Relaxed surfaces of Y2Zn16Al (R3m)

Miller indices refer to the conventional cell with roughly a = 9.0 Å, c = 13.2 Å. A slab's termination, or an adsorbate's site, needn't be the most stable one. Unless it was free, the lattice is the bulk crystal's, which may come from another functional.

A (0001) slab (3 Al, 6 Y and 48 Zn atoms), relaxed in r2SCAN with the first 19 atoms held:
57
Lattice="8.8768 0 0 -4.4384 7.6875 0 0 0 26.9743" pbc="T T F"
Zn 2.638 -0.001 11.996
Zn 6.239 -0.001 11.996
Zn -1.318 2.285 11.996
Zn 1.318 2.285 11.996
Y 4.438 2.562 12.026
Y 0 5.125 11.97
Zn -3.119 5.403 11.996
Zn 3.119 5.403 11.996
Al 0 0 13.252
Zn 4.438 0.07 13.99
Zn 2.28 3.809 13.99
Zn 6.597 3.809 13.99
Zn 0 2.583 14.158
Zn -2.202 6.396 14.158
Zn 2.202 6.396 14.158
Zn 2.278 1.315 14.332
Zn 6.599 1.315 14.332
Zn 4.438 5.057 14.332
Zn 0 5.125 15.004
Zn 3.148 0.298 7.531
Zn 5.729 0.298 7.531
Zn 1.832 2.577 7.531
Zn 7.045 2.577 7.531
Zn 3.122 4.812 7.531
Zn 5.754 4.812 7.531
Y 0 0 7.737
Y 0 5.125 7.85
Al 4.438 2.562 8.697
Zn 0 2.599 9.622
Zn -2.188 6.388 9.622
Zn 2.188 6.388 9.622
Zn 2.244 1.296 9.814
Zn 6.632 1.296 9.814
Zn 4.438 5.096 9.814
Zn -2.163 3.876 10.009
Zn 2.163 3.876 10.009
Zn 0 7.623 10.009
Zn 0 0 10.69
Y 4.438 2.562 16.093
Zn -1.335 2.864 16.339
Zn 1.335 2.864 16.339
Zn -2.625 5.099 16.339
Zn 2.625 5.099 16.339
Zn -1.29 7.412 16.339
Zn 1.29 7.412 16.339
Y 0 0 16.403
Al 0 5.125 17.885
Zn 2.242 1.294 18.384
Zn 6.635 1.294 18.384
Zn 4.438 5.099 18.384
Zn 0 2.475 18.585
Zn -2.295 6.45 18.585
Zn 2.295 6.45 18.585
Zn 4.438 0.023 18.683
Zn 2.239 3.832 18.683
Zn 6.638 3.832 18.683
Zn 4.438 2.562 19.128

A (0001) slab (3 Al, 6 Y and 48 Zn atoms), relaxed in r2SCAN with the first 19 atoms held:
57
Lattice="8.8768 0 0 -4.4384 7.6875 0 0 0 27.0346" pbc="T T F"
Al 0 5.125 11.97
Zn 2.159 1.246 12.708
Zn 6.718 1.246 12.708
Zn 4.438 5.195 12.708
Zn 4.438 0.02 12.876
Zn 2.237 3.834 12.876
Zn 6.64 3.834 12.876
Zn 0 2.495 13.05
Zn -2.278 6.44 13.05
Zn 2.278 6.44 13.05
Zn 4.438 2.562 13.722
Y 0 0 15.008
Zn 3.119 0.278 15.035
Zn 5.758 0.278 15.035
Zn 1.801 2.562 15.035
Zn 7.076 2.562 15.035
Zn 3.12 4.847 15.035
Zn 5.757 4.847 15.035
Y 0 5.125 15.064
Al 0 0 7.826
Zn 0 5.125 8.162
Zn 0 2.543 8.379
Zn -2.236 6.416 8.379
Zn 2.236 6.416 8.379
Zn 4.438 0.063 8.485
Zn 2.274 3.812 8.485
Zn 6.603 3.812 8.485
Zn 2.188 1.263 8.711
Zn 6.688 1.263 8.711
Zn 4.438 5.161 8.711
Y 4.438 2.562 10.599
Zn -1.287 2.835 10.712
Zn 1.287 2.835 10.712
Zn -2.627 5.156 10.712
Zn 2.627 5.156 10.712
Zn -1.34 7.385 10.712
Zn 1.34 7.385 10.712
Y 0 0 10.988
Al 4.438 2.562 16.277
Zn 0 2.63 17.032
Zn -2.161 6.373 17.032
Zn 2.161 6.373 17.032
Zn 2.179 1.258 17.233
Zn 6.698 1.258 17.233
Zn 4.438 5.172 17.233
Zn -2.186 3.863 17.399
Zn 2.186 3.863 17.399
Zn 0 7.649 17.399
Zn 0 0 18.214
Y 0 5.125 19.174
Y 4.438 2.562 19.278
Zn -1.289 2.269 19.486
Zn 1.289 2.269 19.486
Zn -3.118 5.437 19.486
Zn 3.118 5.437 19.486
Zn -1.829 7.669 19.486
Zn 1.829 7.669 19.486

A (10-11) slab (2 Al, 4 Y and 32 Zn atoms), relaxed in r2SCAN with the first 13 atoms held:
38
Lattice="6.7029 0 0 -0.8252 6.652 0 0 0 27.5223" pbc="T T F"
Al -0.484 6.351 11.578
Zn 2.831 3.421 12.015
Zn 0.325 3.876 12.903
Zn 2.071 5.852 12.903
Y 5.049 1.461 13.157
Zn 1.656 1.577 13.26
Zn 4.517 4.814 13.26
Zn -0.081 5.994 14.262
Zn 2.831 0.541 15.231
Zn 5.69 3.776 15.231
Y 2.301 3.89 15.332
Zn 0.325 1.473 15.585
Zn 4.456 6.148 15.585
Zn 0.881 5.145 7.845
Zn -0.207 3.085 8.537
Zn 2.79 6.478 8.537
Zn 1.128 0.767 8.786
Zn 5.255 5.438 8.786
Y 3.094 3.189 8.86
Zn 5.316 1.226 9.762
Zn 1.209 4.855 10.453
Zn 2.881 0.934 10.917
Zn 0.725 2.285 10.892
Zn 5.305 3.678 10.917
Zn 3.7 5.652 10.892
Zn 4.534 1.917 16.465
Zn 0.346 5.617 16.946
Zn 2.067 1.682 17.505
Zn 4.463 4.393 17.505
Zn -0.088 3.042 17.56
Zn 2.848 6.364 17.56
Al 6.261 0.391 18.38
Zn 1.965 4.187 18.752
Y 4.187 2.223 19.565
Zn -0.509 4.607 19.634
Zn 1.243 6.589 19.634
Zn 0.861 2.196 19.851
Zn 3.805 5.527 19.851

A (11-20) slab (3 Al, 6 Y and 48 Zn atoms), relaxed in r2SCAN with the first 19 atoms held:
57
Lattice="6.7029 0 0 1.6504 9.9095 0 0 0 27.2968" pbc="T T F"
Zn 6.475 0.16 12.088
Zn 2.981 3.105 12.09
Zn 5.552 6.588 12.571
Zn 3.047 5.657 12.929
Zn 1.361 7.525 12.93
Zn 2.222 0.702 13.05
Zn 0.536 2.571 13.048
Zn 5.133 4.118 13.007
Zn 5.959 9.072 12.972
Zn 4.727 1.633 13.408
Zn 7.3 5.115 13.89
Zn 3.807 8.059 13.889
Y 0.003 0.004 15.208
Zn 3.397 0.159 15.208
Zn 6.066 3.112 15.208
Y 2.752 3.264 15.208
Zn 4.707 5.584 15.208
Zn 2.218 6.575 15.208
Al 6.362 7.547 15.208
Zn 7.513 4.975 7.953
Zn 3.599 8.199 7.953
Zn 4.719 1.626 8.364
Zn 2.333 0.761 8.461
Zn 7.119 2.505 8.459
Zn 5.192 4.114 8.479
Zn 5.911 9.068 8.502
Zn 3.15 5.778 8.564
Zn 1.255 7.403 8.565
Zn 5.557 6.589 8.838
Zn 6.639 0.002 9.047
Zn 2.808 3.272 9.007
Zn 1.394 1.633 10.71
Zn 4.237 5.084 10.742
Zn 6.87 8.101 10.74
Zn 3.875 0.628 10.842
Al 5.551 2.602 10.826
Y 0.855 4.967 10.894
Y 3.551 8.215 10.887
Zn 7.3 5.129 16.493
Zn 3.802 8.053 16.498
Zn 4.735 1.642 17.065
Zn 2.174 0.699 17.375
Zn 0.567 2.594 17.388
Zn 5.123 4.111 17.375
Zn 5.98 9.081 17.38
Zn 3.054 5.635 17.559
Zn 1.351 7.544 17.571
Zn 5.55 6.591 17.827
Zn 3.039 3.08 18.547
Zn 6.405 0.185 18.562
Y 7.509 4.992 19.48
Y 3.597 8.199 19.481
Zn 3.849 0.633 19.592
Al 5.58 2.626 19.63
Zn 4.363 5.084 19.741
Zn 6.716 8.132 19.74
Zn 1.388 1.628 19.761

A (01-11) slab (5 Al, 10 Y and 80 Zn atoms), relaxed in r2SCAN with the first 26 atoms held:
95
Lattice="8.8768 0 0 -4.4384 15.0689 0 0 0 26.1912" pbc="T T F"
Zn -1.318 8.576 11.212
Zn 1.318 8.576 11.212
Al 0 14.82 11.613
Zn 0 0.422 11.929
Zn 0 10.587 12.058
Zn 4.438 5.668 12.222
Zn 0 6.281 12.507
Zn -1.32 12.575 12.937
Zn 1.32 12.575 12.937
Zn 2.28 4.737 13.122
Zn 6.597 4.737 13.122
Y 4.438 2.413 13.192
Zn 2.638 7.41 13.177
Zn 6.239 7.41 13.177
Zn -2.278 10.09 13.237
Zn 2.278 10.09 13.237
Y 4.438 12.411 13.163
Zn -2.237 14.941 13.186
Zn 2.237 14.941 13.186
Zn 1.318 2.245 13.415
Zn 7.558 2.245 13.415
Al 0 8.49 13.817
Zn 4.438 9.16 14.133
Zn 0 4.256 14.262
Zn 0 14.407 14.426
Zn 4.438 15.02 14.711
Zn 0 3.326 8.049
Zn 4.438 8.267 8.077
Zn 4.438 3.759 8.294
Zn 3.009 10.214 8.527
Zn 5.867 10.214 8.529
Zn 2.207 2.302 8.591
Zn 6.671 2.302 8.594
Zn 2.077 4.892 8.624
Zn 6.798 4.894 8.622
Zn -2.117 12.516 8.621
Zn 2.12 12.517 8.621
Zn 0 6.427 8.785
Zn -2.135 7.711 8.803
Zn 2.134 7.713 8.802
Y -0.001 0.041 8.914
Y 0 9.981 8.85
Zn -1.35 14.866 8.932
Zn 1.348 14.866 8.936
Al 4.438 6.062 9.39
Zn 4.438 12.013 9.822
Zn 4.438 1.768 9.87
Zn 0.001 12.653 10.216
Zn 3.102 3.788 10.815
Zn 5.774 3.789 10.814
Zn 2.093 6.172 10.908
Zn 6.783 6.172 10.909
Zn -2.276 11.108 10.914
Zn 2.276 11.108 10.915
Zn -2.644 13.702 10.947
Zn 2.644 13.701 10.949
Zn 2.144 1.349 11.005
Zn 6.732 1.349 11.006
Y 0 3.678 11.01
Y 4.438 8.769 11.086
Zn -1.303 6.274 15.135
Zn 1.303 6.275 15.135
Zn 2.663 1.128 15.414
Zn 6.214 1.127 15.413
Zn 2.26 3.73 15.432
Zn 6.613 3.729 15.429
Y 4.438 6.079 15.353
Y 0 11.118 15.35
Zn -2.14 13.469 15.365
Zn 2.14 13.468 15.363
Zn -2.158 8.64 15.466
Zn 2.157 8.64 15.466
Zn -3.122 11.03 15.556
Zn 3.123 11.03 15.556
Al -0.001 2.147 16.125
Zn 4.438 13.071 16.477
Zn 4.437 2.862 16.559
Zn 4.437 8.669 16.994
Zn 0 8.228 17.343
Zn -3.09 15.041 17.415
Zn 3.089 15.039 17.415
Y 0 4.9 17.503
Y 0 14.793 17.457
Zn 2.295 7.098 17.556
Zn 6.583 7.096 17.554
Zn 2.141 2.359 17.747
Zn 6.731 2.358 17.745
Zn -2.057 9.879 17.712
Zn 2.056 9.879 17.713
Zn 3.067 4.72 17.776
Zn 5.807 4.72 17.775
Zn -2.215 12.496 17.771
Zn 2.215 12.496 17.771
Al 4.438 11.003 18.083
Zn 0 11.495 18.282

A (12-32) slab (4 Al, 8 Y and 64 Zn atoms), relaxed in r2SCAN with the first 30 atoms held:
76
Lattice="10.046 0 0 1.1012 11.0686 0 0 0 25.6909" pbc="T T F"
Zn 8.512 8.69 10.875
Zn 6.006 8.336 11.129
Zn 0.983 8.364 11.108
Zn 3.489 8.019 11.375
Y 6.128 0.392 11.579
Zn 1.816 5.935 11.592
Zn 9.676 4.343 11.663
Zn 2.158 3.459 11.88
Zn 7.383 6.175 11.914
Zn 7.181 3.361 11.953
Zn 2.323 10.251 12.163
Zn 2.929 1.052 12.465
Zn 4.653 2.9 12.738
Al 9.591 6.958 12.964
Zn 4.826 9.695 13.023
Zn 9.849 9.789 12.953
Zn 7.346 8.806 13.239
Y 9.796 1.691 13.324
Zn 5.167 7.219 13.314
Zn 3.489 5.131 13.526
Zn 0.983 4.777 13.78
Zn 6.006 4.805 13.759
Zn 8.512 4.459 14.026
Zn 6.839 2.376 14.243
Y 2.207 7.901 14.23
Zn 4.653 0.784 14.315
Zn 8.283 10.968 14.531
Zn 2.36 2.616 14.565
Zn 3.26 10.871 14.604
Zn 7.346 6.692 14.814
Zn 8.807 5.584 7.692
Al 8.381 3.011 7.78
Zn 6.212 4.77 7.852
Zn 3.713 5.623 7.918
Zn 4.054 3.193 7.998
Zn 9.927 0.847 8.225
Zn 2.406 1.161 8.231
Y 9.725 8.773 8.174
Zn 4.913 0.78 8.49
Zn 7.445 0.514 8.558
Zn 7.078 7.1 8.768
Zn 6.883 9.573 8.934
Y 1.104 3.968 8.986
Zn 4.555 7.956 8.958
Zn 2.1 7.06 9.105
Zn 2.352 9.733 9.108
Zn 6.257 2.706 9.437
Zn 7.825 4.689 9.903
Zn 9.668 6.449 10.061
Zn 3.78 2.262 10.347
Al 4.55 10.477 10.257
Zn 8.741 2.184 10.365
Zn 1.196 1.272 10.544
Zn 10.198 10.77 10.586
Y 4.787 5.262 10.687
Zn 9.149 8.506 15.08
Zn 4.746 6.209 15.533
Zn 10.81 10.428 15.491
Al 4.63 3.306 15.627
Zn 9.693 6.088 15.88
Y 5.87 9.217 15.944
Zn 10.122 3.614 16.037
Zn 8.47 1.581 16.301
Zn 2.064 5.574 16.356
Zn 0.946 1.305 16.459
Zn 6.013 1.158 16.64
Zn 3.46 0.888 16.739
Y 7.208 4.389 16.781
Zn 2.902 9.885 16.9
Zn 0.838 8.177 16.987
Zn 8.636 10.129 17.075
Zn 2.432 3.226 17.193
Zn 3.463 7.561 17.269
Zn 8.164 7.58 17.353
Zn 4.23 4.934 17.717
Zn 5.856 6.828 17.902
